Relaxed structures from a DFT study of these cases:
- the reaction Hf* + DME(g) → Hf(DME)* (DME = 1,2-dimethoxyethane) at a top Hf atom (originally bonded to 4 O and 3 Cl) on chlorinated monoclinic HfO2(-111), with 9.2 Cl per nm²
- the reaction Hf(DME)* + 4 Cl* → Hf vacancy + HfCl4(DME)(g) (DME = 1,2-dimethoxyethane) at a top Hf atom (originally bonded to 4 O and 3 Cl) on chlorinated monoclinic HfO2(-111), with 9.2 Cl per nm²
- the reaction Hf* + 4 Cl* → Hf vacancy + HfCl4(g) at a top Hf atom (originally bonded to 4 O and 3 Cl) on chlorinated monoclinic HfO2(-111), with 9.2 Cl per nm²
- the reaction Hf* + 4 Cl* + DME(g) → Hf vacancy + HfCl4(DME)(g) (DME = 1,2-dimethoxyethane) at a top Hf atom (originally bonded to 4 O and 3 Cl) on chlorinated monoclinic HfO2(-111), with 9.2 Cl per nm²
- a top Hf atom (originally bonded to 4 O and 3 Cl) carrying 1 DME (DME = 1,2-dimethoxyethane) on chlorinated monoclinic HfO2(-111), with 9.2 Cl per nm²

They can include metastable forms and reference structures, such as a clean host or a free molecule. Learned potentials proposed many of the starting structures, and made any amorphous part.

A slab (C4Cl24H10Hf36O62), relaxed in r2SCAN+rVV10 with the first 42 atoms held:
136
Lattice="11.8704 0 0 -4.9449 11.0328 0 0 0 30" pbc="T T F"
Cl 4.511 2.11 6
Cl -1.092 5.788 6.001
Cl 5.171 9.465 6
Cl -0.351 2.509 6.469
Cl 5.913 6.187 6.468
Cl 0.31 9.863 6.469
Cl 7.944 3.608 6.684
Cl 2.34 7.286 6.684
Cl -3.265 10.963 6.684
Cl 7.888 0.628 6.99
Cl 2.283 4.305 6.99
Cl -3.322 7.982 6.99
O 10.39 0.469 8.192
Hf 9.594 2.335 8.177
O 4.785 4.146 8.191
Hf 3.989 6.012 8.177
O -0.821 7.824 8.192
Hf -1.616 9.69 8.177
Hf 3.752 2.41 8.281
Hf -1.853 6.087 8.281
Hf 4.413 9.765 8.281
O 4.139 0.48 8.472
O -1.466 4.158 8.473
O 4.799 7.835 8.473
Hf 6.124 0.074 8.667
Hf 0.519 3.752 8.666
Hf 6.784 7.429 8.666
O 1.78 2.051 8.759
O 8.045 5.729 8.76
O 2.44 9.406 8.759
Hf 0.452 0.42 8.874
Hf 6.717 4.098 8.874
Hf 1.112 7.775 8.874
O 5.896 2.092 9.122
O 0.29 5.77 9.121
O 6.556 9.447 9.121
O -0.585 2.196 9.509
O 5.681 5.873 9.509
O 0.076 9.551 9.509
O 8.383 2.891 9.671
O 2.777 6.569 9.671
O -2.828 10.246 9.671
O -1.833 6.577 10.338
O 3.758 2.898 10.42
O 4.421 10.281 10.405
O 1.031 3.843 10.744
O 7.257 7.549 10.73
O 6.62 0.233 10.78
O 0.219 0.276 10.984
O 6.491 3.942 10.973
O 0.884 7.651 10.995
Hf -0.106 5.68 11.233
Hf 5.415 2.069 11.314
Hf 6.079 9.355 11.272
O 4.197 0.404 11.505
O -1.373 4.069 11.489
O 4.841 7.759 11.489
Hf -0.252 2.275 11.622
Hf 5.938 5.954 11.614
Hf 0.383 9.675 11.644
Hf 8.562 3.478 11.653
Hf -2.682 10.82 11.67
O 4.005 5.371 11.8
Hf 2.897 7.173 11.782
O -1.546 9.031 11.837
O 9.673 1.684 11.861
Hf -2.82 7.422 11.86
Hf 8.392 0.069 11.978
Hf 2.809 3.762 12.033
O 8.056 5.456 12.219
O 1.787 1.775 12.299
O 2.376 9.235 12.307
O 1.596 5.593 12.506
O -3.994 9.274 12.488
O 7.282 2.004 12.591
O -1.139 6.52 12.769
O 4.54 2.911 12.933
O 5.122 10.117 12.925
O 6.013 6.164 13.567
O -0.169 2.63 13.651
O 0.449 10.181 13.732
O -2.369 10.874 13.798
O 8.958 3.777 13.931
O -3.205 7.287 13.946
O 3.082 7.388 13.854
O 2.305 3.64 14.119
O 3.06 11.018 14.092
Hf 7.604 5.452 14.292
Hf 1.575 1.629 14.417
O 0.756 7.534 14.528
Hf 2.142 9.054 14.489
O 0.18 0.006 14.611
Hf 7.803 2.074 14.615
Hf -3.55 9.311 14.557
Hf 2.016 5.711 14.685
Hf -1.103 6.932 14.693
O 6.52 3.76 14.798
O 9.741 1.499 14.933
Hf 5.099 10.59 14.906
O -0.253 5.102 14.95
Hf -1.221 3.398 15.147
Hf 4.45 3.48 15.058
O 3.886 5.299 15.128
O -1.619 8.863 15.055
O 3.454 1.62 15.241
Hf -0.781 10.734 15.226
Cl 6.298 8.296 15.519
O 3.574 9.408 16.028
Cl 6.109 1.192 16.13
Cl 8.991 6.136 16.461
Cl 0.593 2.55 16.625
Cl 0.676 9.326 16.812
Cl 8.78 3.083 16.926
Cl -2.847 10.512 16.873
Cl 1.618 5.986 17.045
H 4.231 6.498 17.17
Cl 4.424 3.508 17.497
Cl 5.638 10.968 17.463
H 5.903 6.092 17.632
C 4.977 6.565 17.956
Hf 3.67 9.525 18.053
O 5.254 7.977 18.192
H 6.981 8.986 18.631
Cl 7.554 0.426 18.858
H 4.599 6.109 18.869
C 6.364 8.21 19.082
H 6.941 7.29 19.18
Cl 2.44 8.047 19.442
O 4.915 9.745 20.118
C 5.791 8.644 20.397
H 5.211 7.841 20.867
H 8.708 0.091 21.09
H 6.581 8.975 21.078
C 4.327 10.232 21.338
H 3.663 9.471 21.754
H 5.129 10.47 22.038

A slab (C4Cl24H10Hf36O62), relaxed in r2SCAN+rVV10 with the first 42 atoms held:
136
Lattice="11.8704 0 0 -4.9449 11.0328 0 0 0 30" pbc="T T F"
Cl 4.511 2.11 6
Cl -1.092 5.788 6.001
Cl 5.171 9.465 6
Cl -0.351 2.509 6.469
Cl 5.913 6.187 6.468
Cl 0.31 9.863 6.469
Cl 7.944 3.608 6.684
Cl 2.34 7.286 6.684
Cl -3.265 10.963 6.684
Cl 7.888 0.628 6.99
Cl 2.283 4.305 6.99
Cl -3.322 7.982 6.99
O 10.39 0.469 8.192
Hf 9.594 2.335 8.177
O 4.785 4.146 8.191
Hf 3.989 6.012 8.177
O -0.821 7.824 8.192
Hf -1.616 9.69 8.177
Hf 3.752 2.41 8.281
Hf -1.853 6.087 8.281
Hf 4.413 9.765 8.281
O 4.139 0.48 8.472
O -1.466 4.158 8.473
O 4.799 7.835 8.473
Hf 6.124 0.074 8.667
Hf 0.519 3.752 8.666
Hf 6.784 7.429 8.666
O 1.78 2.051 8.759
O 8.045 5.729 8.76
O 2.44 9.406 8.759
Hf 0.452 0.42 8.874
Hf 6.717 4.098 8.874
Hf 1.112 7.775 8.874
O 5.896 2.092 9.122
O 0.29 5.77 9.121
O 6.556 9.447 9.121
O -0.585 2.196 9.509
O 5.681 5.873 9.509
O 0.076 9.551 9.509
O 8.383 2.891 9.671
O 2.777 6.569 9.671
O -2.828 10.246 9.671
O 3.744 2.911 10.416
O -1.807 6.585 10.366
O 4.421 10.274 10.371
O 6.584 0.218 10.743
O 7.283 7.556 10.732
O 1.041 3.861 10.761
O 0.222 0.285 10.989
O 6.485 3.947 10.986
O 0.884 7.641 10.981
Hf -0.105 5.69 11.237
Hf 5.41 2.057 11.297
Hf 6.088 9.359 11.264
O 4.169 0.401 11.514
O -1.373 4.079 11.478
O 4.868 7.756 11.465
Hf -0.273 2.307 11.646
Hf 0.339 9.668 11.611
Hf 8.541 3.498 11.673
Hf 5.997 5.948 11.666
Hf 2.94 7.177 11.701
Hf -2.71 10.809 11.69
O 4.032 5.371 11.835
Hf 8.379 0.095 11.903
O 9.68 1.679 11.858
Hf -2.84 7.377 11.911
O -1.571 9.027 11.851
Hf 2.826 3.753 12.037
O 8.155 5.463 12.182
O 2.342 9.239 12.244
O 1.743 1.785 12.351
O 7.221 1.95 12.51
O -4.02 9.269 12.509
O 1.649 5.615 12.55
O -1.042 6.552 12.821
O 4.506 2.857 12.934
O 5.084 10.142 12.88
O 6.177 6.169 13.573
O -0.184 2.83 13.703
O 8.828 3.561 13.816
O 3.195 7.45 13.766
O 0.383 10.126 13.755
O -2.413 10.842 13.836
O 7.963 0.007 13.983
O -3.207 7.32 14.018
O 2.342 3.688 14.174
Hf 1.507 1.659 14.447
Hf 2.117 9.061 14.353
Hf 7.694 5.352 14.488
O 0.126 0.045 14.568
Hf 7.711 2.008 14.553
Hf 2.288 5.801 14.597
O 0.862 7.473 14.618
Hf -3.626 9.296 14.586
Hf -1.103 6.969 14.729
O 6.468 3.654 14.766
Hf 5.04 10.617 14.848
O 9.674 1.521 14.985
O 4.082 5.306 15.049
Hf 4.449 3.426 15.068
Hf -1.386 3.406 15.22
O -2.077 5.297 15.167
O -1.66 8.829 15.175
Hf -0.854 10.72 15.244
O 3.389 1.591 15.256
Cl 6.082 8.394 15.369
O 3.4 9.56 15.876
Cl 6.047 1.117 16.19
Cl 0.401 5.288 16.295
Cl 0.389 2.268 16.662
Cl 7.456 6.081 16.786
Cl -2.931 10.474 16.898
Cl 8.674 3.08 16.964
Cl 0.619 9.253 16.976
Cl 3.082 6.938 17.169
Cl 4.202 3.529 17.492
Cl 5.299 10.696 17.588
Hf 3.189 9.323 17.837
H 6.208 8.321 18.139
H 5.564 6.73 18.623
H 0.479 7.202 18.587
C 5.794 7.741 18.955
Cl 7.385 0.155 19.114
O 4.56 8.394 19.374
H 1.609 6.226 19.543
C 1.023 7.147 19.522
O 1.877 8.306 19.588
H 6.479 7.74 19.803
H 3.862 6.626 20.185
H 0.33 7.19 20.364
C 3.982 7.673 20.482
C 2.669 8.33 20.784
H 2.804 9.38 21.045
H 4.671 7.737 21.329
H 2.144 7.815 21.591

A slab (C4Cl24H10Hf36O62), relaxed in r2SCAN+rVV10 with the first 42 atoms held:
136
Lattice="11.8704 0 0 -4.9449 11.0328 0 0 0 30" pbc="T T F"
Cl 4.511 2.11 6
Cl -1.092 5.788 6.001
Cl 5.171 9.465 6
Cl -0.351 2.509 6.469
Cl 5.913 6.187 6.468
Cl 0.31 9.863 6.469
Cl 7.944 3.608 6.684
Cl 2.34 7.286 6.684
Cl -3.265 10.963 6.684
Cl 7.888 0.628 6.99
Cl 2.283 4.305 6.99
Cl -3.322 7.982 6.99
O 10.39 0.469 8.192
Hf 9.594 2.335 8.177
O 4.785 4.146 8.191
Hf 3.989 6.012 8.177
O -0.821 7.824 8.192
Hf -1.616 9.69 8.177
Hf 3.752 2.41 8.281
Hf -1.853 6.087 8.281
Hf 4.413 9.765 8.281
O 4.139 0.48 8.472
O -1.466 4.158 8.473
O 4.799 7.835 8.473
Hf 6.124 0.074 8.667
Hf 0.519 3.752 8.666
Hf 6.784 7.429 8.666
O 1.78 2.051 8.759
O 8.045 5.729 8.76
O 2.44 9.406 8.759
Hf 0.452 0.42 8.874
Hf 6.717 4.098 8.874
Hf 1.112 7.775 8.874
O 5.896 2.092 9.122
O 0.29 5.77 9.121
O 6.556 9.447 9.121
O -0.585 2.196 9.509
O 5.681 5.873 9.509
O 0.076 9.551 9.509
O 8.383 2.891 9.671
O 2.777 6.569 9.671
O -2.828 10.246 9.671
O 3.752 2.921 10.394
O -1.827 6.583 10.373
O 4.425 10.255 10.389
O 6.605 0.205 10.736
O 1.017 3.865 10.749
O 7.291 7.542 10.756
O 0.223 0.288 10.988
O 6.502 3.947 10.992
O 0.892 7.66 10.978
Hf 5.414 2.058 11.3
Hf -0.149 5.718 11.263
Hf 6.111 9.357 11.272
O 4.182 0.423 11.501
O -1.387 4.073 11.496
O 4.881 7.76 11.501
Hf -0.267 2.306 11.627
Hf 0.367 9.678 11.615
Hf 8.549 3.44 11.656
Hf 5.991 5.951 11.673
Hf 2.936 7.2 11.704
Hf -2.698 10.837 11.679
O 9.677 1.654 11.846
O 4.029 5.391 11.838
O -1.559 9.067 11.807
Hf 8.387 0.052 11.934
Hf -2.786 7.426 11.944
Hf 2.82 3.766 11.983
O 8.165 5.424 12.235
O 1.742 1.829 12.313
O 2.367 9.231 12.279
O 7.203 1.885 12.535
O 1.638 5.622 12.489
O -3.991 9.288 12.513
O 4.511 2.912 12.909
O -1.041 6.62 12.851
O 5.123 10.152 12.902
O 6.139 6.044 13.605
O -0.2 2.781 13.699
O 0.482 10.223 13.701
O 8.815 3.453 13.776
O 3.169 7.43 13.791
O -2.442 10.951 13.793
O 8.603 7.286 14.001
O 2.338 3.72 14.111
O 3.08 10.992 14.064
Hf 7.814 5.297 14.304
Hf 1.543 1.682 14.425
Hf 2.123 9.056 14.437
Hf 2.154 5.791 14.523
O 0.126 0.061 14.596
Hf 7.664 1.981 14.581
O 0.841 7.462 14.555
Hf -3.601 9.314 14.589
O 6.451 3.674 14.757
O -1.617 8.954 14.767
O -1.975 5.219 14.893
Hf -1.135 7.034 14.887
Hf 5.076 10.607 14.882
Hf 4.424 3.532 15.046
O 9.599 1.516 15.194
O 3.461 1.681 15.194
Hf -1.376 3.367 15.201
Hf -0.799 10.781 15.161
O 3.855 5.38 15.328
Cl 6.128 8.316 15.291
O 3.535 9.36 15.977
Cl 6.127 1.071 16.262
Cl 0.425 5.395 16.372
Cl 0.466 2.369 16.644
Cl 0.448 9.214 16.736
Cl -2.814 10.554 16.805
Cl 8.516 3.54 16.859
Cl -2.807 7.177 16.889
H 4.935 6.233 16.98
Cl 4.368 3.434 17.49
Cl 5.655 10.8 17.545
H 6.617 6.055 17.584
C 5.602 6.371 17.826
Hf 3.854 9.134 17.928
O 5.648 7.798 18.125
Cl 2.597 7.18 18.39
H 5.213 5.826 18.683
H 6.969 9.087 19.002
Cl 2.548 10.787 18.952
H 7.355 7.369 19.22
C 6.55 8.103 19.208
O 4.61 8.946 20.224
C 5.736 8.088 20.466
H 5.369 7.082 20.697
H 2.915 9.62 21.144
H 6.308 8.469 21.318
C 3.711 8.912 21.345
H 3.303 7.904 21.452
H 4.258 9.199 22.245

A slab (C4Cl24H10Hf36O62), relaxed in r2SCAN+rVV10 with the first 42 atoms held:
136
Lattice="11.8704 0 0 -4.9449 11.0328 0 0 0 30" pbc="T T F"
Cl 4.511 2.11 6
Cl -1.092 5.788 6.001
Cl 5.171 9.465 6
Cl -0.351 2.509 6.469
Cl 5.913 6.187 6.468
Cl 0.31 9.863 6.469
Cl 7.944 3.608 6.684
Cl 2.34 7.286 6.684
Cl -3.265 10.963 6.684
Cl 7.888 0.628 6.99
Cl 2.283 4.305 6.99
Cl -3.322 7.982 6.99
O 10.39 0.469 8.192
Hf 9.594 2.335 8.177
O 4.785 4.146 8.191
Hf 3.989 6.012 8.177
O -0.821 7.824 8.192
Hf -1.616 9.69 8.177
Hf 3.752 2.41 8.281
Hf -1.853 6.087 8.281
Hf 4.413 9.765 8.281
O 4.139 0.48 8.472
O -1.466 4.158 8.473
O 4.799 7.835 8.473
Hf 6.124 0.074 8.667
Hf 0.519 3.752 8.666
Hf 6.784 7.429 8.666
O 1.78 2.051 8.759
O 8.045 5.729 8.76
O 2.44 9.406 8.759
Hf 0.452 0.42 8.874
Hf 6.717 4.098 8.874
Hf 1.112 7.775 8.874
O 5.896 2.092 9.122
O 0.29 5.77 9.121
O 6.556 9.447 9.121
O -0.585 2.196 9.509
O 5.681 5.873 9.509
O 0.076 9.551 9.509
O 8.383 2.891 9.671
O 2.777 6.569 9.671
O -2.828 10.246 9.671
O 3.751 2.921 10.395
O -1.827 6.582 10.372
O 4.425 10.254 10.388
O 6.605 0.205 10.736
O 1.017 3.865 10.749
O 7.29 7.543 10.755
O 0.223 0.288 10.987
O 6.502 3.947 10.992
O 0.892 7.66 10.978
Hf 5.413 2.058 11.3
Hf -0.149 5.718 11.262
Hf 6.111 9.357 11.272
O 4.182 0.423 11.5
O -1.387 4.074 11.496
O 4.882 7.759 11.503
Hf -0.267 2.306 11.626
Hf 0.367 9.677 11.615
Hf 8.548 3.442 11.656
Hf 5.991 5.95 11.676
Hf 2.936 7.199 11.704
Hf -2.698 10.837 11.679
O 9.677 1.655 11.845
O 4.029 5.39 11.839
O -1.56 9.067 11.806
Hf 8.388 0.052 11.933
Hf -2.787 7.427 11.943
Hf 2.82 3.766 11.984
O 8.164 5.425 12.236
O 1.741 1.828 12.313
O 2.368 9.229 12.279
O 7.203 1.886 12.534
O 1.638 5.622 12.489
O -3.991 9.29 12.512
O -1.04 6.623 12.849
O 4.51 2.911 12.911
O 5.124 10.153 12.901
O 6.138 6.041 13.608
O -0.2 2.779 13.699
O 0.48 10.222 13.7
O 8.814 3.455 13.776
O 3.169 7.428 13.794
O -2.442 10.952 13.794
O 8.601 7.286 13.995
O 2.337 3.72 14.111
O 3.082 10.991 14.061
Hf 7.815 5.3 14.31
Hf 1.542 1.682 14.425
Hf 2.122 9.056 14.436
Hf 2.152 5.791 14.525
O 0.125 0.062 14.597
Hf 7.663 1.982 14.576
O 0.84 7.464 14.55
Hf -3.604 9.313 14.591
O 6.45 3.672 14.756
O -1.621 8.954 14.766
O -1.968 5.219 14.886
Hf -1.135 7.035 14.882
Hf 5.075 10.608 14.881
Hf 4.424 3.531 15.052
O 9.598 1.517 15.193
O 3.458 1.683 15.202
Hf -1.377 3.366 15.2
Hf -0.802 10.781 15.161
O 3.846 5.376 15.341
Cl 6.122 8.317 15.289
O 3.529 9.363 15.981
Cl 6.128 1.06 16.252
Cl 0.426 5.408 16.38
Cl 0.467 2.375 16.644
Cl 0.438 9.208 16.739
Cl -2.817 10.551 16.807
Cl 8.513 3.547 16.853
Cl -2.84 7.171 16.869
H 4.908 6.25 16.992
Cl 4.413 3.429 17.496
Cl 5.653 10.807 17.54
H 6.588 6.062 17.595
C 5.575 6.386 17.837
Hf 3.84 9.157 17.936
O 5.631 7.814 18.133
Cl 2.583 7.21 18.432
H 5.185 5.845 18.696
Cl 2.535 10.826 18.939
H 6.97 9.091 19.001
H 7.33 7.369 19.233
C 6.536 8.115 19.214
O 4.612 9 20.227
C 5.723 8.123 20.473
H 5.338 7.125 20.712
H 2.945 9.728 21.156
H 6.303 8.499 21.321
C 3.722 9.001 21.357
H 3.288 8.006 21.477
H 4.285 9.282 22.249

A slab (C4Cl24H10Hf36O62), relaxed in r2SCAN+rVV10 with the first 42 atoms held:
136
Lattice="11.8704 0 0 -4.9449 11.0328 0 0 0 30" pbc="T T F"
Cl 4.511 2.11 6
Cl -1.092 5.788 6.001
Cl 5.171 9.465 6
Cl -0.351 2.509 6.469
Cl 5.913 6.187 6.468
Cl 0.31 9.863 6.469
Cl 7.944 3.608 6.684
Cl 2.34 7.286 6.684
Cl -3.265 10.963 6.684
Cl 7.888 0.628 6.99
Cl 2.283 4.305 6.99
Cl -3.322 7.982 6.99
O 10.39 0.469 8.192
Hf 9.594 2.335 8.177
O 4.785 4.146 8.191
Hf 3.989 6.012 8.177
O -0.821 7.824 8.192
Hf -1.616 9.69 8.177
Hf 3.752 2.41 8.281
Hf -1.853 6.087 8.281
Hf 4.413 9.765 8.281
O 4.139 0.48 8.472
O -1.466 4.158 8.473
O 4.799 7.835 8.473
Hf 6.124 0.074 8.667
Hf 0.519 3.752 8.666
Hf 6.784 7.429 8.666
O 1.78 2.051 8.759
O 8.045 5.729 8.76
O 2.44 9.406 8.759
Hf 0.452 0.42 8.874
Hf 6.717 4.098 8.874
Hf 1.112 7.775 8.874
O 5.896 2.092 9.122
O 0.29 5.77 9.121
O 6.556 9.447 9.121
O -0.585 2.196 9.509
O 5.681 5.873 9.509
O 0.076 9.551 9.509
O 8.383 2.891 9.671
O 2.777 6.569 9.671
O -2.828 10.246 9.671
O 3.768 2.925 10.358
O -1.875 6.588 10.421
O 4.448 10.291 10.385
O 6.619 0.194 10.732
O 0.995 3.856 10.725
O 7.29 7.549 10.758
O 0.235 0.271 10.994
O 6.491 3.983 10.966
O 0.881 7.648 10.997
Hf 5.466 2.005 11.231
Hf -0.184 5.703 11.261
Hf 6.107 9.373 11.276
O 4.844 7.763 11.387
O 4.206 0.4 11.48
O -1.416 4.09 11.519
Hf -0.277 2.287 11.608
Hf 5.978 5.974 11.573
Hf 8.499 3.502 11.731
Hf 2.916 7.199 11.716
Hf 0.393 9.652 11.658
Hf -2.672 10.803 11.693
O -1.551 9.027 11.835
Hf 8.386 0.105 11.942
O 9.67 1.705 11.867
Hf 2.787 3.767 11.911
O 4.064 5.367 11.866
Hf -2.815 7.415 12.037
O 1.784 1.812 12.282
O 2.457 9.216 12.267
O 7.938 5.519 12.397
O 7.22 1.977 12.459
O 1.581 5.573 12.458
O -3.956 9.26 12.579
O 4.495 2.837 12.804
O -1.089 6.548 12.919
O 5.164 10.182 12.883
O -0.141 2.754 13.614
O 0.492 10.064 13.658
O 3.038 7.251 13.757
O -2.291 10.965 13.813
O 8.849 3.572 13.869
O 8.02 0.091 14.016
O 2.529 3.733 14.03
Cl 5.808 6.814 13.959
O -3.19 7.328 14.219
Hf 1.544 1.677 14.396
Hf 1.932 5.71 14.527
Hf 2.252 9.042 14.476
O 0.265 0.112 14.555
O 6.442 3.861 14.582
Hf 7.622 2.004 14.691
Hf 4.538 3.162 14.749
Hf 7.802 5.389 14.66
Hf -3.422 9.379 14.7
Hf 5.114 10.664 14.834
O 5.678 1.444 14.954
O 0.113 5.067 14.985
Hf -1.063 6.894 14.95
O 0.92 7.472 15.003
O -1.458 8.909 15.024
Hf -1.286 3.493 15.069
O 9.705 1.578 15.245
Hf -0.631 10.891 15.173
O 3.3 1.722 15.446
O -2.256 5.251 15.543
O 3.866 9.294 15.52
Cl 3.696 5.129 16.27
Cl 6.565 9.018 16.285
Cl 0.449 2.547 16.642
Cl 1.11 10.007 16.705
Cl 7.024 5.911 16.881
Cl -2.549 10.546 16.939
Cl 7.758 2.583 17.084
Cl -1.097 7.198 17.566
H 9.2 5.063 18.332
H 8.276 7.366 18.981
Cl 2.007 6.957 19.083
H 10.318 3.026 19.186
H 1.776 4.239 19.287
H 0.739 2.789 19.356
O -0.234 4.615 19.412
C 9.278 4.88 19.406
C 0.908 3.787 19.755
C -1.472 3.953 19.76
H 8.327 4.482 19.765
Hf -0.184 6.855 19.888
C 8.421 7.043 20.012
O -2.319 6.132 20.082
H 7.54 6.512 20.371
Cl -0.699 9.064 20.439
H -3.212 7.882 20.656
H -1.452 3.733 20.832
H 1.019 3.766 20.839
Cl 0.215 6.122 22.098

A slab (C4Cl24H10Hf36O62), relaxed in r2SCAN+rVV10 with the first 42 atoms held:
136
Lattice="11.8704 0 0 -4.9449 11.0328 0 0 0 30" pbc="T T F"
Cl 4.511 2.11 6
Cl -1.092 5.788 6.001
Cl 5.171 9.465 6
Cl -0.351 2.509 6.469
Cl 5.913 6.187 6.468
Cl 0.31 9.863 6.469
Cl 7.944 3.608 6.684
Cl 2.34 7.286 6.684
Cl -3.265 10.963 6.684
Cl 7.888 0.628 6.99
Cl 2.283 4.305 6.99
Cl -3.322 7.982 6.99
O 10.39 0.469 8.192
Hf 9.594 2.335 8.177
O 4.785 4.146 8.191
Hf 3.989 6.012 8.177
O -0.821 7.824 8.192
Hf -1.616 9.69 8.177
Hf 3.752 2.41 8.281
Hf -1.853 6.087 8.281
Hf 4.413 9.765 8.281
O 4.139 0.48 8.472
O -1.466 4.158 8.473
O 4.799 7.835 8.473
Hf 6.124 0.074 8.667
Hf 0.519 3.752 8.666
Hf 6.784 7.429 8.666
O 1.78 2.051 8.759
O 8.045 5.729 8.76
O 2.44 9.406 8.759
Hf 0.452 0.42 8.874
Hf 6.717 4.098 8.874
Hf 1.112 7.775 8.874
O 5.896 2.092 9.122
O 0.29 5.77 9.121
O 6.556 9.447 9.121
O -0.585 2.196 9.509
O 5.681 5.873 9.509
O 0.076 9.551 9.509
O 8.383 2.891 9.671
O 2.777 6.569 9.671
O -2.828 10.246 9.671
O 3.768 2.925 10.359
O -1.875 6.588 10.421
O 4.448 10.292 10.385
O 6.62 0.194 10.732
O 0.996 3.856 10.725
O 7.29 7.55 10.757
O 0.234 0.272 10.994
O 6.491 3.984 10.966
O 0.881 7.648 10.996
Hf 5.466 2.004 11.231
Hf -0.183 5.703 11.26
Hf 6.107 9.373 11.276
O 4.844 7.763 11.386
O 4.206 0.4 11.48
O -1.416 4.09 11.519
Hf -0.277 2.287 11.609
Hf 5.978 5.973 11.574
Hf 8.499 3.502 11.732
Hf 2.916 7.2 11.715
Hf 0.393 9.652 11.658
Hf -2.672 10.804 11.693
O -1.551 9.026 11.834
Hf 8.386 0.106 11.941
O 9.67 1.705 11.867
Hf 2.787 3.767 11.911
O 4.064 5.367 11.867
Hf -2.815 7.416 12.035
O 1.784 1.811 12.283
O 2.457 9.216 12.266
O 7.938 5.519 12.396
O 7.22 1.978 12.457
O 1.581 5.573 12.458
O -3.956 9.261 12.578
O 4.495 2.836 12.804
O -1.089 6.548 12.918
O 5.164 10.182 12.882
O -0.143 2.752 13.615
O 0.493 10.067 13.657
O 3.039 7.25 13.756
O -2.29 10.964 13.813
O 8.85 3.571 13.869
O 8.019 0.091 14.016
O 2.529 3.732 14.03
Cl 5.81 6.818 13.957
O -3.189 7.329 14.218
Hf 1.544 1.677 14.397
Hf 1.933 5.711 14.526
Hf 2.253 9.042 14.475
O 0.266 0.112 14.555
O 6.443 3.862 14.577
Hf 7.624 2.004 14.691
Hf 4.539 3.163 14.749
Hf 7.802 5.389 14.659
Hf -3.421 9.378 14.699
Hf 5.116 10.664 14.833
Hf -1.062 6.895 14.947
O 5.68 1.444 14.957
O 0.114 5.067 14.985
O 0.921 7.471 15.004
O -1.457 8.91 15.027
Hf -1.286 3.495 15.072
O 9.706 1.577 15.241
Hf -0.63 10.891 15.173
O 3.3 1.722 15.444
O -2.256 5.253 15.541
O 3.868 9.293 15.518
Cl 3.7 5.13 16.266
Cl 6.567 9.02 16.287
Cl 0.449 2.548 16.645
Cl 1.113 10.006 16.705
Cl 7.02 5.917 16.877
Cl -2.546 10.547 16.941
Cl 7.769 2.6 17.082
Cl -1.096 7.187 17.568
H 9.143 5.095 18.38
H 8.249 7.387 18.961
Cl 2.003 6.902 19.072
H 10.22 3.055 19.269
H 1.706 4.194 19.318
H 0.633 2.769 19.395
O -0.295 4.617 19.45
C 9.226 4.936 19.458
C 0.828 3.764 19.791
C -1.544 3.991 19.823
H 8.268 4.569 19.834
Hf -0.186 6.865 19.89
C 8.421 7.13 20.006
O -2.338 6.197 20.1
H 7.541 6.646 20.429
Cl -0.639 9.093 20.416
H -3.172 8.004 20.584
H 0.944 3.742 20.875
H -1.519 3.793 20.899
Cl 0.208 6.151 22.108
